Relaxed surfaces of YZn3Pt12 (Im-3m)

Miller indices refer to the conventional cell with roughly a = 7.9 Å. A slab's termination, or an adsorbate's site, needn't be the most stable one. Unless it was free, the lattice is the bulk crystal's, which may come from another functional.

A (111) slab (60 Pt, 5 Y and 15 Zn atoms), relaxed in r2SCAN:
80
Lattice="11.1717 0 0 5.5859 9.675 0 0 0 24.5209" pbc="T T F"
Y 0 0 7.42
Zn 5.586 0.081 7.7
Pt 4.159 2.401 7.674
Pt 7.013 2.401 7.674
Zn 2.863 4.797 7.7
Zn 8.308 4.797 7.7
Pt 5.586 4.873 7.674
Pt 9.779 2.531 7.819
Pt 12.565 2.531 7.819
Pt 11.172 4.85 7.776
Pt 7.081 7.204 7.819
Pt 9.786 7.25 7.776
Pt 12.557 7.25 7.776
Pt 15.263 7.204 7.819
Pt 8.474 9.616 7.819
Pt 13.87 9.616 7.819
Y 5.586 3.225 9.944
Pt 1.389 0.802 9.969
Pt 9.783 0.802 9.969
Zn 11.172 3.276 9.996
Pt 9.723 5.613 9.962
Pt 12.621 5.613 9.962
Zn 8.423 8.037 9.996
Zn 13.92 8.037 9.996
Pt 5.586 8.071 9.969
Pt 11.172 8.123 9.962
Pt 4.152 0.786 10.069
Pt 7.019 0.786 10.069
Pt 2.757 3.203 10.069
Pt 8.415 3.203 10.069
Pt 4.19 5.686 10.069
Pt 6.982 5.686 10.069
Pt 11.172 1.63 12.164
Pt 6.997 8.86 12.164
Pt 15.346 8.86 12.164
Zn 2.793 1.613 12.26
Zn 8.379 1.613 12.26
Pt 9.754 3.994 12.26
Pt 12.59 3.994 12.26
Zn 5.586 6.45 12.26
Pt 8.336 6.45 12.26
Y 11.172 6.45 12.26
Pt 14.008 6.45 12.26
Pt 9.754 8.906 12.26
Pt 12.59 8.906 12.26
Pt 5.586 1.595 12.357
Pt 4.174 4.04 12.357
Pt 6.997 4.04 12.357
Pt 2.829 0.022 14.452
Pt 8.343 0.022 14.452
Pt 1.433 2.439 14.452
Pt 9.738 2.439 14.452
Zn 8.423 4.863 14.525
Zn 13.92 4.863 14.525
Pt 4.19 7.214 14.452
Pt 6.982 7.214 14.452
Zn 11.172 9.624 14.525
Y 0 0 14.577
Pt 4.197 2.423 14.552
Pt 6.975 2.423 14.552
Pt 5.586 4.829 14.552
Pt 11.172 4.777 14.559
Pt 9.723 7.287 14.559
Pt 12.621 7.287 14.559
Pt 4.193 0.694 16.702
Pt 6.979 0.694 16.702
Pt 2.698 3.284 16.702
Pt 8.474 3.284 16.702
Pt 4.091 5.696 16.702
Pt 7.081 5.696 16.702
Pt 9.786 5.65 16.745
Pt 12.557 5.65 16.745
Pt 11.172 8.05 16.745
Pt 1.427 0.824 16.846
Pt 9.744 0.824 16.846
Zn 11.172 3.144 16.821
Pt 5.586 8.027 16.846
Zn 8.308 8.103 16.821
Zn 14.035 8.103 16.821
Y 5.586 3.225 17.101

A (211) slab (48 Pt, 4 Y and 12 Zn atoms), relaxed in r2SCAN with the first 24 atoms held:
64
Lattice="6.8413 0 0 0 11.1717 0 0 0 27.4464" pbc="T T F"
Zn 0 0 11.699
Pt 0 2.732 11.699
Y 0 5.586 11.699
Pt 0 8.44 11.699
Pt 2.28 1.427 12.452
Pt 2.33 4.159 12.523
Pt 2.33 7.013 12.523
Pt 2.28 9.745 12.452
Pt 4.61 0 13.276
Zn 4.561 2.793 13.311
Pt 4.511 5.586 13.346
Zn 4.561 8.379 13.311
Pt 6.792 1.427 14.1
Pt 6.792 9.745 14.1
Pt 0 4.159 14.17
Pt 0 7.013 14.17
Y 2.28 0 14.924
Pt 2.28 2.854 14.924
Zn 2.28 5.586 14.924
Pt 2.28 8.318 14.924
Pt 4.61 1.427 15.748
Pt 4.561 4.159 15.677
Pt 4.561 7.013 15.677
Pt 4.61 9.745 15.748
Pt 2.286 1.58 7.94
Pt 2.5 4.255 7.901
Pt 2.5 6.917 7.901
Pt 2.286 9.592 7.94
Y 4.621 0 8.169
Zn 4.756 5.586 8.508
Pt 4.61 2.854 8.57
Pt 4.61 8.318 8.57
Pt 0.043 4.181 9.142
Pt 0.043 6.991 9.142
Pt 0.002 1.379 9.304
Pt 0.002 9.793 9.304
Pt 2.241 0 10.129
Zn 2.231 2.856 10.175
Pt 2.358 5.586 10.161
Zn 2.231 8.316 10.175
Pt 4.574 1.374 10.909
Pt 4.574 9.798 10.909
Pt 4.563 4.14 10.954
Pt 4.563 7.032 10.954
Pt 6.776 0 16.522
Zn 0.036 2.732 16.474
Pt 6.832 5.586 16.515
Zn 0.036 8.439 16.474
Pt 2.323 1.432 17.343
Pt 2.335 4.193 17.279
Pt 2.335 6.979 17.279
Pt 2.323 9.74 17.343
Pt 4.59 2.682 18.191
Pt 4.59 8.49 18.191
Zn 4.533 0 18.389
Y 4.564 5.586 18.501
Pt 0.039 3.962 18.757
Pt 0.039 7.21 18.757
Pt 6.812 1.347 18.873
Pt 6.812 9.825 18.873
Pt 2.214 0 19.607
Zn 2.303 2.792 19.587
Pt 1.95 5.586 19.603
Zn 2.303 8.38 19.587

A (321) slab (60 Pt, 5 Y and 15 Zn atoms), relaxed in r2SCAN with the first 28 atoms held:
80
Lattice="6.8413 0 0 -2.2804 17.0651 0 0 0 25.9022" pbc="T T F"
Pt 2.231 8.506 11.333
Pt 0.05 0.027 11.379
Zn 4.561 4.266 11.356
Zn 0 12.799 11.356
Pt 0 2.723 11.827
Pt 4.561 6.949 11.873
Pt 2.231 11.308 11.873
Pt -0.05 15.535 11.918
Zn 2.28 1.219 12.412
Pt 0 5.525 12.366
Y 4.561 9.751 12.412
Pt 2.28 13.978 12.458
Pt 2.33 3.968 12.905
Pt 0.05 8.195 12.951
Pt 4.561 12.554 12.951
Pt 2.28 16.78 12.997
Pt 4.511 2.411 13.444
Zn 2.28 6.704 13.467
Pt 0.05 10.997 13.49
Zn 4.561 15.237 13.467
Pt 0 13.693 13.938
Pt 0 0.855 13.984
Pt 4.511 5.214 13.984
Pt 2.231 9.44 14.03
Y 0 3.657 14.523
Zn 2.28 12.189 14.523
Pt 0 16.495 14.477
Pt 4.561 7.883 14.569
Pt 2.708 1.945 7.902
Y 2.267 4.841 8.02
Pt -0.003 6.625 7.997
Pt 5.126 0.862 8.255
Pt 0.239 9.227 8.417
Zn 4.483 13.547 8.417
Pt -2.084 16.167 8.747
Pt 4.686 3.456 8.836
Pt 2.34 7.653 8.787
Pt 0.008 11.834 8.832
Zn 0.306 2.084 8.977
Zn 2.433 10.366 9.205
Pt 4.563 6.104 9.262
Pt -0.082 14.435 9.339
Pt 4.588 8.858 9.632
Pt 2.261 12.984 9.679
Pt -0.008 4.612 9.777
Pt 2.267 0.328 9.919
Y 2.292 15.808 10.061
Pt 4.523 11.579 10.171
Pt 2.307 3.054 10.342
Zn -0.07 7.405 10.416
Pt 2.292 5.782 10.844
Pt 4.583 1.523 10.869
Pt 0.028 10.089 10.874
Pt 4.537 14.296 10.916
Pt 2.322 2.148 14.979
Pt 0.064 6.477 14.97
Pt 2.27 14.957 15.041
Pt 4.574 10.715 15.062
Zn 4.619 0.744 15.501
Pt 4.596 13.459 15.506
Pt 2.322 4.994 15.649
Zn -0.008 9.203 15.64
Pt 0.002 11.785 16.134
Pt 4.576 16.219 16.081
Pt 4.477 3.554 16.178
Pt 2.275 7.632 16.16
Pt 2.283 10.314 16.575
Zn 4.484 6.132 16.71
Pt -0.078 1.859 16.759
Pt 2.234 0.439 17.049
Pt 2.264 12.908 16.958
Y -0.018 14.585 16.98
Pt -0.026 4.628 17.142
Pt 4.568 8.885 17.06
Pt -0.171 7.312 17.416
Zn 2.098 3.12 17.499
Zn 4.566 11.623 17.526
Pt 2.266 16.183 17.51
Pt 4.302 1.716 17.962
Pt 4.143 14.331 17.986
